Relaxed surfaces of FeScO3 (P63cm)

Miller indices refer to the conventional cell with roughly a = 5.8 Å, c = 11.6 Å. A slab's termination, or an adsorbate's site, needn't be the most stable one. Unless it was free, the lattice is the bulk crystal's, which may come from another functional.

A (11-20) slab (24 Fe, 72 O and 24 Sc atoms), relaxed in r2SCAN+U:
120
Lattice="9.976 0 0 0 11.6047 0 0 0 25.7842" pbc="T T F"
O 4.988 9.843 7.48
O 1.778 1.81 7.597
O 8.198 1.81 7.597
O 1.561 9.706 7.649
O 8.415 9.706 7.649
O 4.988 1.94 7.731
Fe 4.988 0.099 7.78
Fe 1.664 11.569 7.769
Fe 8.312 11.569 7.769
O 3.325 5.276 8.445
O 6.651 5.276 8.445
O 0 6.335 8.485
Sc 3.29 3.062 8.636
Sc 6.686 3.062 8.636
Sc 0 8.486 8.617
Sc 0 2.45 8.696
Sc 3.358 9.071 8.653
Sc 6.618 9.071 8.653
O 0 0.238 8.755
O 3.325 11.368 8.752
O 6.651 11.368 8.752
O 4.988 7.784 9.233
Fe 1.671 5.799 9.303
Fe 4.988 5.762 9.283
Fe 8.305 5.799 9.303
O 1.441 3.773 9.402
O 8.535 3.773 9.402
O 1.901 7.791 9.537
O 8.075 7.791 9.537
O 4.988 3.739 9.704
O 3.151 1.947 10.432
O 6.825 1.947 10.432
O 0 9.606 10.356
Fe 3.315 0.024 10.635
Fe 6.661 0.024 10.635
O 3.487 9.652 10.624
O 6.489 9.652 10.624
Fe 0 11.568 10.643
O 0 1.908 10.72
O 1.668 5.543 11.293
O 8.308 5.543 11.293
O 4.988 6.106 11.277
Sc 1.646 3.132 11.443
Sc 8.33 3.132 11.443
Sc 4.988 8.37 11.436
Sc 4.988 2.639 11.458
Sc 1.684 8.827 11.457
Sc 8.292 8.827 11.457
O 4.988 0.353 11.566
O 1.662 11.334 11.576
O 8.314 11.334 11.576
O 0 7.736 12.193
O 3.45 3.811 12.322
O 6.526 3.811 12.322
Fe 0 5.807 12.287
Fe 3.33 5.778 12.287
Fe 6.646 5.778 12.287
O 3.204 7.717 12.477
O 6.772 7.717 12.477
O 0 3.856 12.569
O 4.988 9.658 13.215
O 1.784 1.914 13.307
O 8.192 1.914 13.307
Fe 4.988 0.005 13.498
O 1.538 9.613 13.462
O 8.438 9.613 13.462
Fe 1.658 11.58 13.497
Fe 8.318 11.58 13.497
O 4.988 1.934 13.592
O 3.326 5.532 14.209
O 6.65 5.532 14.209
O 0 6.155 14.218
Sc 0 2.568 14.348
Sc 3.304 3.025 14.328
Sc 6.672 3.025 14.328
Sc 0 8.442 14.326
Sc 3.342 8.935 14.341
Sc 6.634 8.935 14.341
O 0 0.303 14.508
O 3.32 11.346 14.491
O 6.656 11.346 14.491
Fe 1.673 5.827 15.15
Fe 4.988 5.766 15.142
Fe 8.303 5.827 15.15
O 4.988 7.71 15.064
O 1.501 3.85 15.16
O 8.475 3.85 15.16
O 4.988 3.804 15.428
O 1.837 7.749 15.353
O 8.139 7.749 15.353
O 0 9.541 16.08
O 3.087 1.989 16.247
O 6.889 1.989 16.247
O 3.547 9.575 16.382
O 6.429 9.575 16.382
Fe 0 11.565 16.501
Fe 3.317 11.601 16.481
Fe 6.659 11.601 16.481
O 0 1.981 16.551
O 1.663 5.566 17.032
O 8.313 5.566 17.032
O 4.988 6.041 17.029
Sc 1.63 3.269 17.132
Sc 8.346 3.269 17.132
Sc 4.988 8.253 17.088
Sc 1.698 8.865 17.149
Sc 8.278 8.865 17.149
Sc 4.988 2.684 17.167
O 4.988 0.533 17.3
O 1.663 11.079 17.34
O 8.313 11.079 17.34
Fe 3.324 5.767 18.015
Fe 6.652 5.767 18.015
Fe 0 5.901 18.005
O 3.427 3.904 18.135
O 6.549 3.904 18.135
O 0 7.743 18.053
O 3.21 7.612 18.188
O 6.766 7.612 18.188
O 0 4.041 18.305

A (10-10) slab (24 Fe, 72 O and 24 Sc atoms), relaxed in r2SCAN+U:
120
Lattice="5.7669 0 0 0 11.6047 0 0 0 33.4712" pbc="T T F"
O 1.309 3.939 7.469
O 4.458 9.742 7.469
O 2.682 0.424 7.59
O 3.085 6.226 7.591
Fe 4.517 0.027 7.665
O 4.819 1.909 7.68
Fe 1.25 5.829 7.665
O 0.948 7.712 7.68
Sc 2.824 2.614 7.829
Sc 2.943 8.416 7.829
Fe 1.824 0 9.212
Sc 5.753 3.163 9.157
O 3.706 3.845 9.225
O 0.062 5.468 9.217
Fe 3.943 5.803 9.212
Sc 0.014 8.965 9.157
O 2.061 9.647 9.225
O 5.705 11.271 9.217
O 1.71 1.985 9.373
O 4.056 7.787 9.373
O 4.857 1.973 10.763
O 0.91 7.775 10.763
Fe 4.76 0.002 10.91
O 2.862 0.191 10.889
Fe 1.007 5.805 10.91
O 2.905 5.993 10.889
Sc 2.883 2.774 10.99
Sc 2.884 8.576 10.99
O 1.025 3.878 11.08
O 4.742 9.68 11.08
O 3.938 3.871 12.461
O 1.829 9.674 12.461
Fe 1.897 0.01 12.565
O 0.007 0.278 12.569
Sc 0.002 2.713 12.562
Fe 3.869 5.812 12.565
O 5.76 6.08 12.569
Sc 5.765 8.515 12.562
O 2.019 1.969 12.719
O 3.747 7.772 12.719
Fe 4.789 0.002 14.235
O 4.649 1.968 14.247
O 0.8 3.869 14.237
O 2.877 5.497 14.239
Fe 0.978 5.805 14.235
O 1.118 7.771 14.247
O 4.967 9.672 14.237
O 2.889 11.299 14.239
Sc 2.889 3.186 14.264
Sc 2.878 8.988 14.264
O 2.004 1.973 15.773
O 3.763 7.776 15.773
Fe 1.902 0.01 15.906
O 0.01 0.253 15.901
Sc 0.002 2.724 15.896
Fe 3.865 5.812 15.906
O 5.757 6.055 15.901
Sc 5.765 8.526 15.896
O 3.927 3.875 16.048
O 1.84 9.677 16.048
O 1.043 3.875 17.423
O 4.724 9.677 17.423
Fe 4.785 0.01 17.565
O 2.893 0.253 17.57
Sc 2.886 2.724 17.575
Fe 0.981 5.812 17.565
O 2.874 6.055 17.57
Sc 2.881 8.526 17.575
O 4.887 1.973 17.698
O 0.88 7.776 17.698
Fe 1.906 0.002 19.236
O 1.765 1.968 19.225
Sc 0.005 3.186 19.208
O 3.683 3.869 19.234
O 5.761 5.497 19.232
Fe 3.861 5.805 19.236
O 4.002 7.771 19.225
Sc 5.762 8.988 19.208
O 2.084 9.672 19.234
O 0.006 11.299 19.232
O 4.903 1.969 20.752
O 0.864 7.772 20.752
Fe 4.781 0.01 20.906
O 2.89 0.278 20.902
Sc 2.885 2.713 20.909
Fe 0.986 5.812 20.907
O 2.877 6.08 20.902
Sc 2.881 8.515 20.909
O 1.055 3.871 21.01
O 4.712 9.674 21.01
O 3.908 3.878 22.391
O 1.859 9.68 22.391
Sc 0 2.774 22.481
Sc 0 8.576 22.481
Fe 1.877 0.002 22.561
O 5.745 0.191 22.582
Fe 3.89 5.805 22.561
O 0.022 5.993 22.582
O 1.974 1.973 22.708
O 3.793 7.775 22.708
O 4.594 1.985 24.098
O 1.173 7.787 24.098
O 0.823 3.845 24.247
O 4.944 9.647 24.247
Fe 4.708 0 24.259
Sc 2.87 3.163 24.314
O 2.945 5.468 24.254
Fe 1.059 5.803 24.259
Sc 2.897 8.965 24.314
O 2.822 11.271 24.254
Sc 5.707 2.614 25.642
Sc 0.06 8.416 25.642
Fe 1.633 0.027 25.806
O 1.936 1.909 25.791
Fe 4.134 5.829 25.806
O 3.831 7.712 25.791
O 5.565 0.424 25.881
O 0.202 6.226 25.881
O 4.193 3.939 26.002
O 1.575 9.742 26.002

A (21-30) slab (36 Fe, 108 O and 36 Sc atoms), relaxed in r2SCAN+U with the first 76 atoms held:
180
Lattice="11.6047 0 0 0 15.2495 0 0 0 27.0549" pbc="T T F"
Fe 5.794 2.935 11.395
Fe 11.596 7.986 11.362
O 0.307 13.09 11.383
Sc 2.62 13.084 11.377
O 6.109 13.08 11.374
Sc 8.423 13.086 11.38
O 7.731 2.889 11.539
O 9.632 7.974 11.535
O 7.732 6.064 11.901
Sc 3.077 1.103 12.006
O 5.547 1.098 12.003
Sc 8.879 1.106 12.009
O 11.349 1.109 12.012
Fe 5.798 6.202 12.02
Fe 11.596 11.251 11.994
O 9.632 11.421 11.958
O 3.832 6.305 12.109
O 1.929 11.116 12.06
O 9.634 14.421 12.534
Sc 3.077 4.371 12.635
O 5.547 4.367 12.631
Sc 8.879 4.374 12.637
O 11.349 4.378 12.641
Fe 5.794 9.475 12.65
O 7.731 9.611 12.584
Fe 11.601 14.524 12.623
O 3.83 9.305 12.686
O 1.93 14.662 12.743
O 1.929 2.588 13.104
O 3.83 12.752 13.109
Fe 11.596 2.542 13.248
O 0.307 7.646 13.269
Sc 2.62 7.64 13.264
O 6.109 7.636 13.261
Sc 8.423 7.643 13.266
Fe 5.794 12.74 13.282
O 9.632 2.53 13.421
O 7.731 12.695 13.426
O 7.732 0.62 13.787
O 9.632 5.977 13.844
Fe 5.798 0.758 13.906
O 1.929 5.672 13.946
Fe 11.596 5.807 13.88
Sc 3.077 10.908 13.892
O 5.547 10.904 13.889
Sc 8.879 10.911 13.895
O 11.349 10.915 13.899
O 3.832 0.861 13.996
O 9.634 8.977 14.42
Fe 5.794 4.031 14.536
O 7.731 4.167 14.47
Fe 11.601 9.08 14.51
Sc 3.077 14.177 14.521
O 5.547 14.173 14.517
Sc 8.879 14.18 14.524
O 11.349 14.184 14.527
O 3.83 3.861 14.572
O 1.93 9.218 14.629
O 3.83 7.308 14.995
O 1.929 12.393 14.99
Sc 2.62 2.196 15.15
O 6.109 2.192 15.147
Fe 11.596 12.347 15.134
O 0.307 2.202 15.155
Sc 8.423 2.199 15.152
Fe 5.794 7.297 15.168
O 7.731 7.251 15.312
O 9.632 12.336 15.307
O 9.632 0.533 15.73
O 7.732 10.426 15.673
Fe 11.596 0.364 15.766
Sc 3.077 5.464 15.779
O 5.547 5.46 15.775
Sc 8.879 5.467 15.781
O 11.349 5.471 15.785
Fe 5.798 10.564 15.793
O 3.948 13.828 7.472
Fe 5.849 13.608 7.745
O 7.748 13.643 7.735
O 7.682 1.682 8.179
O 11.21 12.221 8.214
Fe 5.809 1.738 8.348
O 3.937 1.901 8.285
O 5.393 11.832 8.268
Sc 3.201 12.1 8.439
Sc 9.016 12.11 8.453
O 11.161 0.098 8.806
O 3.884 4.948 8.848
O 9.738 10.181 8.75
O 1.898 10.521 8.848
O 7.641 5.198 8.873
Fe 0.005 10.5 8.875
O 5.601 15.15 8.917
Sc 3.296 15.244 8.916
Sc 8.865 0.101 8.952
Fe 5.765 5.058 8.956
O 2.004 13.548 9.311
O 3.961 8.356 9.386
Fe 0.014 13.625 9.396
O 6.073 3.219 9.528
O 0.484 3.294 9.473
Sc 2.68 3.269 9.538
Sc 8.306 3.274 9.585
Fe 5.842 8.355 9.625
O 7.693 8.233 9.672
O 9.605 13.506 9.738
Fe 0.021 1.52 9.987
O 7.776 11.531 9.989
O 2.004 1.258 10.098
O 9.601 1.702 10.07
Fe 5.824 11.613 10.117
Sc 3.235 6.535 10.174
O 5.527 6.489 10.162
Sc 8.869 6.495 10.192
O 11.206 6.551 10.153
O 3.829 11.743 10.305
O 9.598 4.553 10.613
Fe 0.016 4.76 10.619
Sc 2.991 9.756 10.67
Sc 8.897 9.765 10.67
O 11.408 9.841 10.734
O 7.753 15.096 10.7
O 2.001 4.91 10.814
O 5.622 9.83 10.767
O 3.87 14.74 10.824
Fe 5.825 14.899 10.825
O 3.82 2.945 11.22
O 1.954 7.994 11.164
O 1.928 0.199 15.83
O 3.813 10.697 15.934
O 9.661 3.504 16.28
Fe 0.02 3.662 16.337
O 5.485 8.706 16.438
O 11.284 8.719 16.398
O 7.781 14.045 16.435
O 1.937 3.774 16.512
Sc 3.113 8.789 16.492
Sc 8.821 8.787 16.503
O 3.784 13.595 16.462
Fe 5.793 13.804 16.543
O 1.921 6.964 16.81
O 3.737 1.844 16.854
Sc 2.485 12.021 16.949
Fe 11.567 6.934 17.033
O 6.237 12.006 16.991
Sc 8.46 12.048 16.98
O 0.251 12.061 16.994
Fe 5.752 1.77 17.192
O 9.588 6.852 17.211
O 7.763 1.795 17.291
O 7.746 4.828 17.528
Fe 11.531 10.2 17.539
Sc 9.023 0.072 17.626
O 11.359 0.089 17.634
O 1.796 10.1 17.626
O 9.672 10.41 17.629
Sc 3.057 15.233 17.584
Fe 5.738 4.92 17.747
O 3.761 5.219 17.749
O 5.334 15.246 17.708
Sc 3.018 3.282 18.237
Sc 9.076 3.262 18.228
O 11.344 3.398 18.239
O 7.617 8.331 18.235
Fe 11.573 13.497 18.197
Fe 5.753 8.042 18.283
O 9.69 13.399 18.255
O 1.844 13.589 18.341
O 5.298 3.203 18.359
O 3.856 8.053 18.459
Sc 8.299 6.375 18.712
Sc 2.519 6.505 18.693
O 1.924 1.513 18.81
Fe 0.068 1.559 18.808
O 6.165 6.318 18.944
O 0.383 6.712 18.892
O 9.787 1.492 19.077
Fe 11.577 4.928 19.408
O 1.845 4.626 19.53
O 9.639 4.954 19.51

A (0001) slab (12 Fe, 36 O and 12 Sc atoms), relaxed in r2SCAN+U with the first 24 atoms held:
60
Lattice="5.7669 0 0 0 9.976 0 0 0 24.7897" pbc="T T F"
Sc 5.765 0 10.326
Sc 2.882 4.988 10.326
Sc 2.881 1.663 10.782
Sc 5.765 3.325 10.782
Sc 5.765 6.651 10.782
Sc 2.881 8.313 10.782
O 4 0 11.537
O 0.88 1.527 11.536
O 3.763 3.461 11.536
O 1.117 4.988 11.537
O 3.763 6.515 11.536
O 0.88 8.449 11.536
O 2.876 1.662 13.252
O 5.76 3.326 13.252
O 5.76 6.65 13.252
O 2.876 8.314 13.252
Fe 3.864 0 13.504
Fe 0.984 1.665 13.5
Fe 3.868 3.323 13.5
Fe 0.981 4.988 13.504
Fe 3.868 6.653 13.5
Fe 0.984 8.311 13.5
O 5.761 0 13.815
O 2.877 4.988 13.815
O 2.996 1.769 7.164
O 0.113 3.219 7.164
O 0.113 6.757 7.164
O 2.996 8.207 7.164
O 5.717 0 7.482
O 2.833 4.988 7.482
Fe 2.046 0 7.68
Fe 4.82 1.712 7.664
Fe 1.936 3.276 7.664
Fe 4.93 4.988 7.68
Fe 1.936 6.7 7.664
Fe 4.82 8.264 7.664
O 2.02 0 9.601
O 4.757 1.768 9.551
O 1.874 3.22 9.551
O 4.903 4.988 9.601
O 1.874 6.756 9.551
O 4.757 8.208 9.551
O 1.043 1.83 15.325
O 3.927 3.158 15.325
O 3.927 6.818 15.325
O 1.043 8.146 15.325
O 3.667 0 15.351
O 0.784 4.988 15.351
Sc 5.736 0 16.365
Sc 2.853 4.988 16.365
Sc 2.856 1.634 16.587
Sc 5.74 3.354 16.587
Sc 5.74 6.622 16.587
Sc 2.856 8.342 16.587
O 1.815 0 17.247
O 4.814 1.621 17.237
O 1.931 3.367 17.237
O 4.698 4.988 17.247
O 1.931 6.609 17.237
O 4.814 8.355 17.237
